Relaxed structures: Ni(111) on BeO(10−10) (wurtzite structure)

The metal film is strained to fit the substrate, and the learned potential PET-MAD placed it. DFT then relaxed the substrate's upper half and the film's two nearest planes, with the rest of the film rigid.

The substrate's slab alone (32 Be and 32 O atoms), relaxed in r2SCAN+rVV10:
64
Lattice="5.3734 4.3624 0 -5.3734 4.3624 0 0 0 26.7724" pbc="T T F"
O -0.001 2.053 5.5
O -2.688 6.415 5.5
O -0.001 6.415 5.5
O 2.686 6.415 5.5
Be -2.687 3.52 5.75
Be 0 3.52 5.75
Be 2.686 3.52 5.75
Be -0.001 7.883 5.75
Be -1.344 1.495 6.079
Be 1.343 1.495 6.079
Be -1.344 5.857 6.079
Be 1.343 5.857 6.079
O -4.031 4.211 6.15
O -1.344 4.211 6.15
O 1.342 4.211 6.15
O 4.029 4.211 6.15
O -1.343 1.653 7.819
O 1.343 1.653 7.819
Be -4.03 4.408 7.84
Be -1.344 4.408 7.84
Be 1.343 4.408 7.84
Be 4.03 4.408 7.84
O -1.344 6.016 7.819
O 1.343 6.016 7.819
Be -2.687 2.186 8.544
Be 0 2.186 8.544
Be 2.687 2.186 8.544
O -2.687 3.834 8.544
O 0 3.834 8.544
O 2.687 3.834 8.544
Be 0 6.549 8.544
O 0 8.196 8.544
Be -0.003 0.004 10.136
O -0.003 1.651 10.136
Be -2.689 4.367 10.136
Be -0.003 4.367 10.136
Be 2.684 4.367 10.136
O -2.689 6.013 10.136
O -0.003 6.013 10.136
O 2.684 6.013 10.136
Be -1.346 2.225 10.828
Be 1.34 2.225 10.828
O -4.033 3.831 10.846
O -1.346 3.831 10.846
O 1.341 3.831 10.846
O 4.027 3.831 10.846
Be -1.346 6.587 10.828
Be 1.34 6.587 10.828
O -1.347 2.027 12.523
O 1.34 2.027 12.523
O -1.347 6.389 12.523
O 1.34 6.389 12.523
Be -4.034 3.671 12.6
Be -1.347 3.671 12.6
Be 1.339 3.671 12.6
Be 4.026 3.671 12.6
Be -0.004 1.335 12.916
Be -2.691 5.698 12.916
Be -0.004 5.698 12.916
Be 2.683 5.698 12.916
O -2.691 4.232 13.166
O -0.004 4.232 13.166
O 2.683 4.232 13.166
O -0.004 8.594 13.166

The strained film alone (36 Ni atoms), relaxed in r2SCAN+rVV10:
36
Lattice="5.3734 4.3624 0 -5.3734 4.3624 0 0 0 26.7724" pbc="T T F"
Ni 0.391 1.863 15.46
Ni -1.997 2.832 15.46
Ni 2.183 3.317 15.46
Ni -4.385 3.802 15.46
Ni -0.206 4.286 15.46
Ni 3.974 4.771 15.46
Ni -2.594 5.256 15.46
Ni 1.585 5.74 15.46
Ni -0.803 6.71 15.46
Ni -1.033 1.786 17.436
Ni 0.759 3.24 17.436
Ni -1.63 4.209 17.436
Ni 2.55 4.694 17.436
Ni -4.018 5.179 17.436
Ni 0.162 5.663 17.436
Ni -2.227 6.633 17.436
Ni 1.953 7.117 17.436
Ni -0.435 8.087 17.436
Ni -0.064 0.728 19.417
Ni 1.727 2.182 19.417
Ni -0.661 3.151 19.417
Ni 3.518 3.636 19.417
Ni -3.049 4.121 19.417
Ni 1.13 4.606 19.417
Ni -1.258 5.575 19.417
Ni 2.921 6.06 19.417
Ni 0.533 7.029 19.417
Ni 0.334 2.02 21.419
Ni -2.054 2.99 21.419
Ni 2.125 3.475 21.419
Ni -4.442 3.959 21.419
Ni -0.263 4.444 21.419
Ni 3.917 4.929 21.419
Ni -2.651 5.413 21.419
Ni 1.528 5.898 21.419
Ni -0.86 6.868 21.419
